Relaxed point defects in Y3InN (Cmcm)

Each is one defect in a periodic cell, named by the atoms that it adds and removes. Nearby atoms may have rearranged, and its site needn't be the most stable one. Unless it was free, the lattice is the bulk crystal's, which may come from another functional.

One N vacancy (In12N11Y36, net moment 0.5 μB), relaxed in r2SCAN:
59
Lattice="0 0 -9.7876 -10.8636 0 0 0 12.943 0" pbc="T T T"
Y -7.246 4.9 -9.392
Y -3.618 4.9 -9.392
Y 0 4.893 -9.399
Y -8.945 11.321 -9.391
Y -1.919 11.321 -9.391
Y -5.432 11.368 -9.388
In 0 9.672 -7.356
Y -7.254 0.518 -7.326
Y -3.61 0.518 -7.326
In -9.063 3.197 -7.332
In -5.432 3.179 -7.347
In -1.801 3.197 -7.332
Y -9.054 6.98 -7.347
Y -5.432 6.969 -7.348
Y -1.809 6.98 -7.347
In -7.225 9.641 -7.332
In -3.638 9.641 -7.332
Y 0 0.535 -7.235
Y -7.241 4.899 -5.289
Y -3.622 4.899 -5.289
Y 0 4.896 -5.281
Y -9.037 11.361 -5.293
Y -5.432 11.372 -5.293
Y -1.827 11.361 -5.293
N -7.228 0 -4.894
N -3.636 0 -4.894
N 0 0 -4.894
N -9.053 6.472 -4.894
N -5.432 6.472 -4.894
N -1.811 6.472 -4.894
Y -9.037 1.582 -4.495
Y -5.432 1.571 -4.494
Y -1.827 1.582 -4.495
Y -7.241 8.044 -4.499
Y -3.622 8.044 -4.499
Y 0 8.047 -4.507
Y 0 12.408 -2.553
In -7.225 3.302 -2.455
In -3.638 3.302 -2.455
In -9.063 9.746 -2.456
In -1.801 9.746 -2.456
Y -7.254 12.425 -2.462
Y -3.61 12.425 -2.462
In 0 3.271 -2.432
Y -9.054 5.963 -2.441
Y -5.432 5.974 -2.44
Y -1.809 5.963 -2.441
In -5.432 9.764 -2.44
Y -8.945 1.622 -0.396
Y -5.432 1.575 -0.4
Y -1.919 1.622 -0.396
Y -7.246 8.043 -0.395
Y -3.618 8.043 -0.395
Y 0 8.05 -0.389
N -7.218 0 0
N -3.646 0 0
N -9.061 6.472 0
N -5.432 6.472 0
N -1.803 6.472 0
